Relaxed structures: amorphous SiO2/HfO2 with an oxide layer of 50% Ca and 50% Gd

Each slab has the added oxide between SiO2 below and HfO2 above. Learned potentials melted, quenched and relaxed it. DFT then relaxed only its middle, for up to 12 steps.

A slab (Ca4Gd4Hf24O106Si24), relaxed in r2SCAN:
162
Lattice="10.5 0 0 0 10.5 0 0 0 29" pbc="T T F"
O 0.8 4.905 5.292
O 2.121 7.28 5.275
O 0.813 2.128 5.637
O 10.127 7.461 5.646
O 3.674 9.359 5.581
O 4.831 1.484 5.685
O 3.021 3.514 5.752
Si 0.868 6.426 5.859
O 6.137 9.443 5.916
Si 1.425 3.586 6.04
O 0.05 10.174 6.05
Si 3.241 7.932 6.247
Si 4.831 10.38 6.159
Si 4.372 2.923 6.441
O 5.405 4.219 6.425
O 4.287 6.705 6.432
Si 9.913 8.779 6.6
O 6.742 6.724 6.668
Si 0.687 0.964 6.787
O 8.355 8.876 6.83
Si 6.857 8.357 6.912
Si 5.452 5.758 7.039
O 2.126 0.716 7.529
O 1.055 6.288 7.478
O 1.073 3.748 7.615
O 2.691 8.242 7.765
O 4.603 10.493 7.752
O 10.264 1.556 8.01
O 4.023 2.496 7.984
O 0.096 8.623 8.062
Si 3.498 0.993 8.382
Si 1.317 7.613 8.368
O 6.269 8.581 8.398
O 5.309 5.519 8.645
Si 0.381 2.865 8.77
O 9.481 3.458 9.383
O 1.494 2.734 9.943
O 6.739 3.671 9.859
O 1.51 7.365 9.936
O 3.433 1.052 9.974
Si 5.388 4.589 9.972
Si 6.512 8.708 10.029
O 4.026 3.745 10.243
Si 8.244 3.426 10.452
O 6.547 10.338 10.499
Si 2.965 2.575 10.642
O 7.682 7.856 10.648
O 5.072 8.313 10.806
O 8.221 1.86 11.132
O 5.55 5.645 11.184
Si 1.834 7.507 11.508
O 8.653 4.384 11.648
Si 7.215 0.697 11.705
Si 4.905 6.999 11.806
O 3.275 6.875 11.888
O 1.819 9.087 11.942
Ca 4.082 0.084 12.008
O 3.068 2.146 12.142
O 0.663 6.695 12.298
Ca 8.302 6.573 12.368
O 0.251 0.694 12.611
O 6.01 1.397 12.592
O 1.058 3.992 12.66
O 7.918 10.188 12.767
Gd 9.834 2.644 12.951
Si 1.231 10.085 13.146
O 5.686 7.205 13.192
Si 0.715 5.401 13.33
O 2.63 0.195 13.819
O 7.702 2.984 13.921
Si 6.164 2.419 13.993
O 4.973 3.444 14.04
O 9.772 5.387 14.06
Ca 2.815 3.036 14.159
O 2.047 5.639 14.29
Si 7.937 9.606 14.289
O 8.727 8.177 14.413
O 0.745 9.22 14.446
O 3.201 8.124 14.911
O 10.483 2.859 15.108
O 6.553 9.386 15.111
O 8.836 0.096 15.253
O 6.176 1.472 15.323
Si 2.424 6.76 15.398
Gd 5.603 7.362 15.398
Gd 8.604 4.187 15.571
Hf 2.453 9.862 15.72
O 7.223 5.96 16.076
Hf 9.919 8.674 16.081
O 0.988 7.049 16.157
O 3.642 6.181 16.286
O 3.083 1.176 16.383
Gd 10.429 1.47 16.734
Hf 7.178 0.666 16.798
O 0.776 9.933 16.791
O 8.426 2.249 17.148
O 3.156 9.389 17.595
O 8.73 9.874 17.55
O 9.119 4.977 17.692
O 5.762 9.953 17.718
O 2.079 4.685 17.774
O 5.574 7.257 17.782
O 5.43 4.773 17.926
O 9.733 7.593 17.893
Hf 4.182 0.736 18.025
Hf 0.428 5.901 18.018
Hf 7.184 5.899 18.087
O 5.963 1.88 18.206
Hf 3.812 6.121 18.319
O 0.606 2.271 18.689
O 1.875 7.073 18.734
O 3.634 2.308 19.169
Ca 9.088 3.227 19.254
Hf 5.761 8.68 19.323
Hf 9.02 8.93 19.32
Hf 5.434 3.428 19.357
Hf 1.982 3.462 19.361
O 7.501 7.48 19.354
Hf 2.325 8.855 19.393
O 7.217 4.524 19.726
O 4.038 7.608 19.694
O 0.417 4.852 19.812
O 0.423 9.633 19.799
O 3.959 10.158 19.839
O 3.808 4.753 19.873
O 7.377 9.987 19.912
O 2.131 3.527 21.485
O 5.628 3.529 21.487
O 9.13 3.524 21.489
O 2.13 8.775 21.501
O 5.629 8.777 21.501
O 9.129 8.773 21.5
O 2.131 0.801 21.688
O 5.633 0.802 21.691
O 9.131 0.796 21.693
O 2.13 6.053 21.686
O 5.635 6.053 21.691
O 9.133 6.051 21.687
Hf 0.381 4.939 21.971
Hf 3.881 4.941 21.971
Hf 7.383 4.939 21.974
Hf 0.382 10.187 21.984
Hf 3.881 10.189 21.984
Hf 7.38 10.187 21.986
Hf 2.132 2.278 23.07
Hf 5.632 2.277 23.072
Hf 9.132 2.273 23.073
Hf 2.131 7.52 23.08
Hf 5.633 7.522 23.082
Hf 9.133 7.519 23.08
O 0.384 3.568 23.442
O 3.878 3.569 23.442
O 7.377 3.566 23.444
O 0.382 1.129 23.503
O 3.882 1.13 23.501
O 7.382 1.128 23.506
O 0.381 6.373 23.502
O 3.881 6.374 23.5
O 7.387 6.373 23.505
O 0.381 8.815 23.456
O 3.88 8.815 23.456
O 7.377 8.813 23.458

A slab (Ca4Gd4Hf24O106Si24), relaxed in r2SCAN:
162
Lattice="10.5 0 0 0 10.5 0 0 0 29" pbc="T T F"
O 8.537 1.519 5.314
O 7.318 6.586 5.416
O 7.627 9.33 5.351
O 9.685 7.836 5.546
O 8.149 4.062 5.589
O 0.241 3.421 5.657
O 1.026 5.926 5.82
Si 7.677 0.293 6.045
Si 9.214 2.897 5.973
O 5.529 4.662 5.961
Si 8.112 7.9 5.981
O 2.837 4.144 6.208
Si 7.079 5.138 6.151
Si 0.442 7.311 6.399
O 6.146 0.677 6.478
Si 1.261 4.443 6.458
O 1.574 8.473 6.665
Si 4.309 4.074 6.887
O 4.557 2.524 7.199
O 8.451 0.153 7.463
O 9.367 2.627 7.571
O 7.882 7.853 7.601
O 7.405 5.312 7.742
Si 5.653 1.527 7.798
O 10.353 6.924 7.85
O 3.285 7.091 7.963
Si 2.449 8.462 8.048
O 0.984 4.418 8.078
Si 8.473 1.536 8.331
O 4.376 4.827 8.321
O 7.002 2.208 8.401
O 3.362 9.729 8.396
Si 7.291 6.694 8.591
O 5.745 7.101 8.739
Si 4.351 6.326 8.897
O 5.111 0.808 9.139
Si 10.409 7.852 9.266
O 1.396 8.471 9.281
O 9.32 9.025 9.517
Si 1.068 4.343 9.689
Si 3.928 10.403 9.709
O 8.868 1.051 9.844
O 8.009 6.371 9.978
O 2.211 5.461 10.077
O 10.02 4.525 10.176
O 1.699 2.99 10.355
O 2.773 0.665 10.503
O 4.361 9.099 10.508
O 4.348 6.458 10.563
Si 8.787 10.104 10.61
O 10.322 7.027 10.673
Si 9.251 5.778 10.884
O 7.33 9.714 11.23
Si 2.263 1.888 11.389
Si 4.257 7.85 11.469
Si 2.604 5.768 11.672
O 9.784 10.089 11.895
O 2.791 7.427 12.072
O 5.24 0.514 12.185
O 1.136 5.389 12.273
O 1.016 1.527 12.381
O 3.443 2.354 12.433
O 8.801 5.63 12.391
O 5.407 8.257 12.538
Si 6.249 9.736 12.48
O 3.565 5.02 12.725
Si 0.359 0.151 12.966
Ca 0.507 7.403 13.039
Si 4.92 1.851 13.099
O 6.098 2.921 13.216
O 1.478 9.567 13.258
Gd 1.707 3.999 13.894
Gd 7.865 4.239 13.874
O 6.8 9.947 13.943
O 10.042 3.286 14.001
O 10.044 0.361 14.44
O 4.536 1.332 14.641
Ca 4.493 5.879 14.613
O 6.701 5.873 14.662
O 1.145 5.953 14.836
Ca 2.385 10.006 15.291
O 1.649 1.986 15.377
O 0.342 8.584 15.535
O 3.341 4.198 15.616
Hf 10.041 2.341 15.682
O 3.141 7.865 15.767
Si 9.774 9.808 15.771
Gd 6.39 0.157 15.952
O 8.771 4.167 16.037
O 8.341 9.151 15.951
O 8.256 1.461 16.154
Hf 3.48 2.316 16.2
Gd 7.275 7.119 16.288
Hf 1.308 7.034 16.353
O 10.406 0.24 16.979
O 3.866 0.324 17.009
O 5.841 8.685 16.953
O 4.95 6.053 17.174
O 5.033 3.05 17.439
Hf 4.138 7.769 17.52
O 0.001 6.078 17.574
O 10.281 2.828 17.7
O 2.543 2.871 17.899
Hf 8.907 4.656 17.95
O 2.53 6.421 18.005
Hf 3.699 4.603 18.139
O 7.772 6.185 18.121
O 1.983 9.026 18.131
Hf 8.657 1.241 18.182
O 6.71 0.792 18.33
O 8.868 9.786 18.717
O 7.822 3.106 18.787
Hf 3.451 10.386 18.9
Hf 5.925 2.638 19.191
Hf 0.335 9.813 19.164
Hf 1.07 2.775 19.311
Ca 6.839 9.127 19.307
O 1.831 0.843 19.43
Hf 0.931 6.151 19.392
O 4.456 8.603 19.384
O 2.159 4.543 19.604
O 4.862 4.351 19.694
O 10.116 4.595 19.732
O 4.636 1.181 19.813
O 9.981 1.257 19.785
O 10.466 7.951 19.807
O 0.784 2.818 21.419
O 6.031 2.823 21.398
O 0.782 6.323 21.422
O 6.029 6.327 21.401
O 0.783 9.825 21.421
O 6.029 9.834 21.397
O 3.502 2.825 21.602
O 8.756 2.82 21.607
O 3.5 6.327 21.599
O 8.757 6.324 21.609
O 3.5 9.826 21.6
O 8.756 9.823 21.605
Hf 4.619 1.076 21.881
Hf 9.874 1.072 21.901
Hf 4.618 4.576 21.882
Hf 9.871 4.571 21.904
Hf 4.617 8.078 21.88
Hf 9.872 8.074 21.904
Hf 2.038 2.822 23.001
Hf 7.279 2.821 22.987
Hf 2.038 6.324 23.002
Hf 7.279 6.324 22.988
Hf 2.038 9.824 23.002
Hf 7.279 9.825 22.986
O 0.743 1.076 23.378
O 3.187 1.073 23.419
O 5.987 1.081 23.358
O 8.429 1.071 23.42
O 0.741 4.573 23.378
O 3.185 4.576 23.416
O 5.986 4.578 23.355
O 8.425 4.571 23.419
O 0.743 8.075 23.378
O 3.187 8.074 23.418
O 5.987 8.083 23.351
O 8.427 8.075 23.421

A slab (Ca4Gd4Hf24O106Si24), relaxed in r2SCAN:
162
Lattice="10.5 0 0 0 10.5 0 0 0 29" pbc="T T F"
O 0.289 7.352 5.276
O 8.168 8.371 5.275
O 7.539 0.433 5.434
O 5.524 9.154 5.406
O 8.546 5.795 5.484
O 2.95 8.216 5.481
O 7.878 3.098 5.81
Si 9.219 7.242 5.809
Si 7.068 9.426 5.876
O 3.415 0.221 6.136
Si 4.06 9.236 6.135
O 9.895 1.526 6.203
O 10.325 4.081 6.181
Si 1.636 7.568 6.202
Si 8.265 1.59 6.311
O 1.94 2.366 6.33
Si 8.732 4.411 6.303
Si 0.412 2.685 6.746
O 2.099 6.208 6.975
Si 2.875 1.327 7.18
O 9.375 7.399 7.426
O 1.203 8.597 7.392
O 7.112 9.356 7.508
O 4.313 8.902 7.687
O 4.19 2.051 7.826
O 8.316 4.594 7.846
O 7.849 1.303 7.89
O 9.588 9.929 8.14
Si 10.303 8.498 8.19
O 1.874 0.763 8.37
O 0.317 2.795 8.375
O 5.764 4.244 8.375
O 3.12 4.274 8.4
Si 2.657 5.803 8.45
Si 8.041 10.284 8.476
Si 4.426 3.384 8.729
O 3.954 6.67 8.906
Si 7.245 4.524 9.031
Si 4.35 8.248 9.169
Si 0.737 1.544 9.333
O 1.476 5.863 9.505
O 0.041 8.046 9.707
O 9.699 1.274 9.944
O 5.816 8.072 9.85
O 7.399 10.225 9.923
O 7.866 3.405 10.044
O 6.96 5.763 9.99
O 4.577 2.893 10.296
O 3.471 9.038 10.273
Si 0.308 6.551 10.371
O 9.452 5.765 10.571
O 1.532 1.581 10.787
Si 8.823 2.382 10.82
Si 6.221 6.886 10.889
Ca 3.92 0.74 11.03
Si 7.287 0.068 11.487
O 4.949 6.128 11.579
O 7.671 1.637 11.707
O 9.977 2.898 11.851
O 0.884 6.729 11.863
Ca 2.987 7.319 11.905
O 7.194 7.412 12.069
Gd 5.64 4.021 12.224
O 8.443 9.704 12.22
O 5.871 10.291 12.182
Si 0.706 1.867 12.257
Gd 9.166 6.427 12.636
O 0.163 0.438 12.825
O 1.735 2.501 13.245
O 7.673 4.713 13.331
Si 9.621 9.818 13.384
O 10.164 8.317 13.588
O 4.622 3.09 13.74
O 3.053 6.023 13.803
Gd 6.818 8.916 13.944
O 5.561 5.614 14.398
O 4.762 8.11 14.408
Gd 2.381 4.035 14.612
Si 7.174 5.463 14.692
Si 4.28 6.574 14.66
O 7.899 6.929 14.724
O 8.712 10.071 14.697
Ca 5.528 2.833 15.886
O 0.672 4.67 15.917
Ca 9.566 8.135 15.862
O 7.267 4.631 16.053
O 3.598 10.076 16.061
O 3.897 6.683 16.24
O 6.539 9.32 16.238
O 3.598 3.924 16.389
O 0.857 9.568 16.54
Hf 4.773 8.563 16.669
Si 2.362 9.929 17.054
O 5.974 1.373 17.707
O 9.213 6.422 17.747
Hf 0.229 4.946 17.753
Hf 3.985 5.163 17.844
O 5.781 6.583 17.836
O 8.948 9.096 17.826
O 1.959 0.774 17.925
O 9.017 3.842 17.901
O 8.937 1.107 17.966
O 5.663 3.99 18.007
O 2.825 8.66 18.014
Hf 7.404 4.99 18.133
O 2.049 5.897 18.095
Hf 7.166 10.27 18.174
Hf 10.479 10.375 18.245
O 5.328 9.24 18.503
O 0.627 3.392 19.054
O 3.572 3.596 19.21
Hf 5.593 2.402 19.382
Hf 9.083 2.494 19.414
Hf 1.999 7.38 19.43
Hf 9.151 7.656 19.397
O 0.427 8.77 19.41
Hf 2.228 2.172 19.48
Hf 5.829 7.626 19.545
O 7.36 3.566 19.689
O 7.465 8.816 19.709
O 3.922 6.599 19.83
O 0.286 1.035 19.93
O 7.275 1.028 19.913
O 0.284 6.287 19.913
O 7.458 6.279 19.852
O 3.941 1.145 19.969
O 2.123 2.239 21.559
O 5.62 2.236 21.558
O 9.123 2.234 21.558
O 2.115 7.487 21.554
O 5.622 7.485 21.555
O 9.125 7.484 21.556
O 2.121 4.961 21.749
O 5.623 4.959 21.749
O 9.122 4.956 21.745
O 5.622 10.209 21.747
O 9.122 10.209 21.747
O 2.122 10.213 21.75
Hf 0.373 0.829 22.041
Hf 3.873 0.83 22.042
Hf 7.373 0.827 22.04
Hf 0.371 6.079 22.038
Hf 3.872 6.077 22.037
Hf 7.374 6.076 22.038
Hf 2.121 3.493 23.142
Hf 5.622 3.491 23.141
Hf 9.122 3.492 23.14
Hf 2.12 8.741 23.138
Hf 5.621 8.742 23.137
Hf 9.122 8.741 23.139
O 0.372 2.201 23.513
O 3.873 2.202 23.514
O 7.371 2.2 23.509
O 0.371 7.45 23.511
O 3.868 7.452 23.505
O 7.374 7.45 23.508
O 0.37 4.643 23.567
O 3.871 4.643 23.567
O 7.373 4.642 23.568
O 0.371 9.892 23.567
O 3.872 9.892 23.567
O 7.371 9.891 23.567

A slab (Ca4Gd4Hf24O106Si24), relaxed in r2SCAN:
162
Lattice="10.5 0 0 0 10.5 0 0 0 29" pbc="T T F"
O 8.62 4.161 5.287
O 0.747 5.16 5.445
O 5.714 4.137 5.479
O 2.702 7.331 5.572
O 5.277 7.773 5.759
O 3.892 2.138 5.907
O 7.341 6.293 5.896
Si 7.195 4.681 5.957
Si 10.064 4.243 6.106
O 3.81 9.864 6.084
O 3.202 4.806 6.195
Si 2.022 5.938 6.162
Si 4.367 3.67 6.33
Si 3.845 8.242 6.327
O 0.061 2.708 6.456
O 7.486 8.92 6.545
Si 6.628 7.547 6.613
O 9.301 0.423 6.725
Si 3.911 0.792 6.865
Si 8.727 9.537 7.376
O 7.202 4.192 7.495
O 1.394 6.51 7.544
O 9.757 8.275 7.458
Si 9.943 1.676 7.58
O 9.688 4.899 7.558
O 2.667 0.768 7.875
O 5.21 1.019 7.861
O 4.679 3.568 7.919
O 3.847 7.892 7.931
O 6.277 7.185 8.18
Si 0.535 7.675 8.265
Si 8.517 4.153 8.415
O 8.979 2.593 8.531
O 1.433 8.998 8.509
O 0.371 0.977 8.711
Si 5.148 2.332 8.848
O 8.257 10.079 8.827
Si 1.675 0.043 8.912
Si 4.896 7.31 9.037
O 0.052 6.966 9.645
O 8.148 4.958 9.732
O 4.467 5.913 9.735
O 3.871 2.244 9.904
O 6.412 2.551 9.856
O 5.134 8.281 10.273
O 2.241 0.198 10.406
O 2.052 5.371 10.447
Si 8.456 10.189 10.429
O 4.934 0.211 10.848
Si 0.623 6.013 10.813
O 8.376 1.237 10.946
Si 3.568 1.074 10.986
Si 3.533 5.675 11.021
O 9.833 9.602 10.969
O 10.233 4.721 11.197
Si 7.143 2.27 11.306
Si 8.601 4.953 11.288
O 7.259 9.395 11.272
Si 5.597 9.338 11.394
O 7.963 3.582 11.883
O 3.313 7.031 11.94
Ca 0.594 0.962 11.987
O 4.039 4.556 12.085
O 8.37 6.302 12.06
O 0.716 7.032 12.136
O 3.024 1.383 12.442
O 6.381 1.798 12.631
Gd 9.053 8.281 12.78
O 5.134 9.139 12.897
Si 2.104 7.042 13.036
O 9.998 10.279 13.558
Si 3.689 4.802 13.681
O 2.154 5.499 13.688
Ca 4.75 1.084 14.055
O 2.175 8.238 14.085
O 0.163 2.218 14.241
O 7.405 7.728 14.216
Ca 7.933 2.428 14.298
O 4.684 5.853 14.387
O 3.689 3.497 14.627
O 7.494 4.561 14.689
Si 10.311 0.736 14.82
O 9.91 7.495 14.786
Gd 5.395 8.076 14.791
Hf 8.163 6.245 15.327
Ca 0.964 4.184 15.414
O 5.733 10.068 15.549
Hf 0.915 8.233 15.733
O 8.987 0.936 15.781
Gd 5.582 4.197 15.833
O 6.173 2.11 15.855
O 0.781 10.44 15.858
O 9.694 5.34 16.323
O 1.799 6.639 16.361
O 6.538 6.376 16.527
Hf 6.344 0.517 17.209
Hf 9.664 0.175 17.572
O 0.236 8.819 17.631
O 7.855 9.55 17.709
O 1.003 4.039 17.818
O 4.638 4.467 17.896
O 7.743 4.366 18.02
O 4.8 10.042 17.97
Gd 2.664 5.724 18.131
O 8.242 1.475 18.248
Hf 9.713 5.31 18.287
O 4.335 7.11 18.269
Hf 6.238 5.892 18.503
O 0.324 1.225 18.725
O 8.393 6.785 18.681
O 5.909 2.025 18.843
O 0.731 6.55 19.113
O 2.904 1.934 19.204
Hf 1.165 2.82 19.435
Hf 7.695 2.946 19.394
Hf 4.597 8.755 19.384
Hf 4.393 3.115 19.491
Hf 0.85 8.46 19.504
Hf 7.823 8.567 19.49
O 6.207 7.363 19.781
O 9.664 3.951 19.85
O 2.647 9.206 19.89
O 2.707 4.388 20.002
O 6.161 4.393 20.025
O 9.65 9.447 19.966
O 6.294 9.785 20.067
O 0.933 3.099 21.615
O 4.432 3.104 21.612
O 7.94 3.099 21.614
O 0.937 8.348 21.622
O 7.945 8.348 21.623
O 4.436 8.353 21.62
O 0.932 0.376 21.817
O 4.434 0.378 21.812
O 7.937 0.374 21.816
O 0.935 5.627 21.815
O 4.436 5.631 21.807
O 7.937 5.627 21.812
Hf 2.686 4.516 22.096
Hf 6.185 4.517 22.095
Hf 9.686 4.514 22.1
Hf 2.683 9.765 22.105
Hf 6.184 9.765 22.104
Hf 9.686 9.762 22.108
Hf 0.933 1.854 23.202
Hf 4.433 1.854 23.196
Hf 7.934 1.851 23.201
Hf 0.936 7.099 23.207
Hf 4.438 7.1 23.202
Hf 7.939 7.098 23.206
O 2.684 0.708 23.627
O 6.182 0.708 23.625
O 9.683 0.706 23.631
O 2.683 3.149 23.571
O 6.182 3.148 23.566
O 9.684 3.147 23.576
O 2.689 5.954 23.624
O 6.186 5.954 23.623
O 9.685 5.952 23.628
O 2.685 8.396 23.578
O 6.187 8.396 23.576
O 9.689 8.395 23.585

A slab (Ca4Gd4Hf24O106Si24), relaxed in r2SCAN:
162
Lattice="10.5 0 0 0 10.5 0 0 0 29" pbc="T T F"
O 6.755 5.609 5.439
O 3.919 6.022 5.429
O 9.316 6.219 5.447
O 10.026 8.776 5.446
O 8.464 3.611 5.614
O 1.366 6.71 5.612
O 8.96 0.891 5.828
Si 8.218 5.173 6.013
Si 10.4 7.28 6.013
O 2.693 2.35 6.126
Si 5.292 5.45 6.113
O 5.055 3.831 6.18
O 0.951 0.298 6.293
Si 9.948 10.167 6.296
Si 8.991 2.382 6.532
Si 2.692 6.386 6.464
O 4.995 1.237 6.821
Si 4.161 2.634 6.798
O 0.071 2.704 6.805
Si 1.38 1.749 6.891
O 3.12 7.67 7.358
O 5.299 9.043 7.432
O 5.401 6.365 7.48
O 2.547 5.173 7.557
O 8.339 5.241 7.631
O 10.437 7.407 7.644
O 9.418 9.768 7.794
Si 5.199 0.071 7.947
O 8.08 2.36 7.886
Si 4.609 7.704 8.015
O 3.86 3.095 8.32
O 1.715 1.569 8.455
Si 9.597 8.398 8.644
O 6.625 0.3 8.654
O 3.906 0.121 8.925
Si 3.162 4.442 8.884
O 8.208 7.57 8.913
Si 8.342 5.941 9.072
Si 7.536 1.535 9.151
Si 2.564 0.768 9.58
O 4.802 7.897 9.568
O 4.38 5.159 9.663
O 1.857 4.642 9.81
O 9.663 5.422 9.91
O 7.017 5.575 10.042
O 10.373 8.294 10.077
O 1.69 10.02 10.1
O 6.714 2.488 10.206
O 8.648 1.118 10.295
Si 0.52 4.808 10.728
O 2.705 1.768 10.848
Si 5.55 5.356 10.759
O 2.561 7.593 10.755
Si 1.333 8.655 10.853
Si 4.158 7.922 11.043
O 0.432 3.254 11.213
Si 7.698 1.925 11.453
O 5.085 6.684 11.689
Si 1.7 2.516 11.933
O 5.375 4.179 11.877
O 4.281 9.268 11.854
O 0.599 5.821 11.984
O 8.456 3.127 12.191
Gd 9.395 7.189 12.255
O 6.997 0.83 12.366
O 0.798 8.704 12.356
O 2.664 3.745 12.512
Si 4.258 3.747 13.016
O 1.167 1.555 13.089
O 8.037 5.6 13.073
Gd 5.199 0.167 13.264
O 4.494 2.247 13.533
Si 8.562 4.108 13.507
O 8.928 8.646 13.766
Gd 0.037 10.258 13.768
Ca 6.048 6.303 14.101
O 10.021 4.178 14.187
O 4.244 4.864 14.179
Ca 1.883 5.166 14.407
O 7.431 3.376 14.511
O 5.453 8.722 14.544
O 8.897 1.041 14.599
Si 7.68 1.902 15.244
O 6.405 0.888 15.258
Ca 0.176 2.396 15.399
Gd 7.627 9.22 15.463
O 0.805 0.155 15.724
O 3.442 0.008 15.812
Ca 4.223 2.186 15.815
O 7.293 7.071 15.777
O 2.19 3.501 15.995
O 2.781 7.266 16.064
Hf 4.159 8.736 16.051
O 8.279 2.395 16.704
Hf 1.728 0.119 17.43
O 5.656 8.502 17.407
O 5.718 2.476 17.51
O 8.427 8.781 17.493
O 8.614 5.327 17.614
O 0.551 1.961 17.651
O 6.027 5.344 17.666
Hf 7.41 7.027 17.735
O 0.647 8.815 17.682
O 1.028 5.412 17.754
Hf 7.339 3.718 17.918
Hf 1.922 3.484 17.962
Hf 1.916 7.277 17.955
O 3.091 1.625 18.069
O 3.159 9.173 18.058
O 3.587 3.921 18.985
O 3.572 6.918 19.045
Hf 4.757 2.031 19.132
Hf 9.7 8.955 19.125
Hf 9.961 5.398 19.178
Hf 4.788 8.782 19.192
O 8.72 0.208 19.313
Hf 9.863 1.756 19.295
O 8.764 3.486 19.306
Hf 4.864 5.417 19.262
O 8.804 7.106 19.364
O 5.465 0.153 19.549
O 0.817 0.161 19.572
O 0.774 3.65 19.692
O 6.084 3.654 19.713
O 0.795 7.113 19.69
O 6.079 7.184 19.651
O 4.853 1.896 21.315
O 10.103 1.901 21.312
O 4.857 5.397 21.315
O 10.106 5.402 21.314
O 4.859 8.902 21.318
O 10.11 8.895 21.315
O 2.128 1.896 21.508
O 7.378 1.897 21.511
O 2.132 5.397 21.51
O 7.382 5.398 21.509
O 2.137 8.896 21.509
O 7.384 8.895 21.511
Hf 1.017 0.145 21.795
Hf 6.265 0.145 21.8
Hf 1.014 3.647 21.796
Hf 6.263 3.648 21.799
Hf 1.016 7.148 21.799
Hf 6.267 7.146 21.799
Hf 3.599 1.895 22.897
Hf 8.848 1.897 22.897
Hf 3.599 5.394 22.899
Hf 8.851 5.397 22.898
Hf 3.603 8.896 22.9
Hf 8.853 8.896 22.899
O 2.452 0.145 23.324
O 4.894 0.148 23.273
O 7.703 0.145 23.325
O 10.143 0.149 23.263
O 2.45 3.644 23.325
O 4.891 3.646 23.267
O 7.701 3.649 23.326
O 10.141 3.649 23.265
O 2.453 7.147 23.329
O 4.894 7.144 23.268
O 7.704 7.146 23.328
O 10.145 7.147 23.271

A slab (Ca4Gd4Hf24O106Si24), relaxed in r2SCAN:
162
Lattice="10.5 0 0 0 10.5 0 0 0 29" pbc="T T F"
O 10.116 6.56 5.443
O 10.09 9.16 5.374
O 9.346 1.275 5.458
O 9.196 4.045 5.589
O 2.081 8.043 5.683
Si 0.441 7.893 5.955
O 7.469 5.895 6.124
Si 9.2 10.285 6.15
Si 9.087 5.543 6.235
O 7.614 9.796 6.246
O 4.703 9.292 6.274
O 5.853 1.203 6.44
Si 9.341 2.633 6.379
O 4.55 5.86 6.43
Si 3.198 8.731 6.755
Si 6.062 10.117 6.785
O 5.995 3.833 6.901
Si 6.083 5.442 6.897
O 0.166 2.857 7.281
O 2.293 9.936 7.35
Si 6.465 2.39 7.383
O 8.076 2.392 7.358
Si 3.392 6.002 7.631
O 0.282 7.858 7.597
O 10.027 10.475 7.555
O 1.754 5.787 7.698
O 9.614 5.577 7.811
O 3.493 7.612 7.908
Si 1.002 10.329 8.249
O 6.267 6.156 8.34
Si 0.398 6.431 8.407
O 6.15 9.936 8.402
O 3.85 4.76 8.601
O 1.461 1.271 8.831
Si 0.568 2.601 8.823
O 6.029 2.026 8.901
O 1.508 3.79 9.439
Si 5.877 0.526 9.55
O 0.726 9.509 9.652
O 9.823 2.537 9.844
Si 3.004 4.197 9.906
Si 6.432 6.536 9.888
O 4.333 0.427 10.023
O 0.351 6.524 9.982
O 7.631 7.552 10.222
O 4.993 7.19 10.318
O 6.404 5 10.534
O 6.899 0.236 10.75
O 3.485 2.833 10.702
Gd 8.787 9.28 10.932
O 2.967 5.496 10.956
O 2.693 8.228 10.986
Si 3.501 1.248 11.129
Si 1.553 9.367 11.073
Si 3.711 6.987 11.233
O 2.162 0.369 11.411
Si 9.592 2.571 11.464
O 8.208 3.522 11.697
O 9.121 1.069 11.873
Si 6.972 4.595 11.984
Ca 0.549 5.549 12.019
O 0.405 8.992 12.125
O 0.237 3.22 12.373
O 4.357 1.141 12.525
Gd 6.993 1.568 12.582
O 7.198 6.07 12.568
O 4.19 7.04 12.777
O 6.067 3.69 13.002
O 8.243 8.733 12.986
Si 7.956 7.174 13.444
O 9.455 6.56 13.614
O 1.838 6.526 13.811
O 6.061 0.062 14.078
Si 4.57 0.688 14.099
Si 3.42 6.639 14.147
O 8.365 2.03 14.307
Gd 0.25 8.198 14.302
Ca 0.331 1.792 14.479
O 4.025 5.186 14.643
O 6.982 7.46 14.737
O 4.763 2.135 14.853
O 3.344 0.074 14.962
O 7.664 4.708 14.982
O 10.069 10.205 15.149
Hf 5.57 4.029 15.17
Gd 7.923 9.891 15.281
Si 8.302 3.236 15.387
O 3.68 7.659 15.383
O 2.005 2.609 15.896
O 9.762 3.302 16.054
O 8.985 8.042 16.222
O 7.043 2.813 16.341
O 1.116 8.204 16.329
Hf 7.528 6.518 16.42
Ca 2.701 4.693 16.466
Hf 3.513 1.66 16.566
O 5.898 5.365 16.846
Hf 2.939 8.839 16.803
O 4.569 3.378 16.935
O 4.431 10.23 17.378
O 8.471 10.444 17.444
Hf 10.185 9.201 17.459
O 1.503 10.315 17.544
O 0.996 5.311 17.615
O 8.508 5.235 17.664
Hf 10.121 3.876 17.999
Hf 6.608 3.688 18.157
O 7.124 7.38 18.212
O 2.923 7.534 18.31
O 3.282 1.769 18.595
O 8.444 2.802 18.658
O 0.689 2.541 18.826
O 6.136 1.955 18.94
O 10.115 7.666 18.87
Ca 4.913 6.528 19.111
Hf 4.794 0.48 19.233
Hf 8.153 0.873 19.182
Hf 1.484 6.343 19.221
Hf 1.517 0.873 19.266
Hf 8.497 6.458 19.328
O 10.064 10.439 19.554
O 6.708 5.034 19.688
O 3.012 5.219 19.71
O 10.09 5.114 19.754
O 6.623 10.122 19.758
O 3.079 10.085 19.851
O 1.341 0.971 21.374
O 4.852 0.966 21.379
O 8.352 0.971 21.376
O 1.336 6.219 21.372
O 4.852 6.216 21.373
O 8.34 6.221 21.375
O 1.341 3.695 21.565
O 4.844 3.69 21.563
O 8.342 3.695 21.567
O 1.347 8.946 21.561
O 4.849 8.943 21.566
O 8.348 8.944 21.572
Hf 3.093 4.809 21.853
Hf 6.593 4.813 21.857
Hf 10.09 4.814 21.855
Hf 3.097 10.062 21.858
Hf 6.6 10.061 21.861
Hf 10.097 10.066 21.858
Hf 1.342 2.229 22.957
Hf 4.845 2.228 22.958
Hf 8.344 2.228 22.958
Hf 1.343 7.479 22.952
Hf 4.846 7.475 22.955
Hf 8.346 7.476 22.959
O 3.094 0.937 23.325
O 6.601 0.938 23.329
O 10.097 0.937 23.332
O 3.094 6.186 23.317
O 6.595 6.186 23.331
O 10.091 6.187 23.327
O 3.093 3.378 23.383
O 6.59 3.379 23.387
O 10.092 3.38 23.385
O 3.094 8.626 23.383
O 6.594 8.628 23.388
O 10.1 8.629 23.385
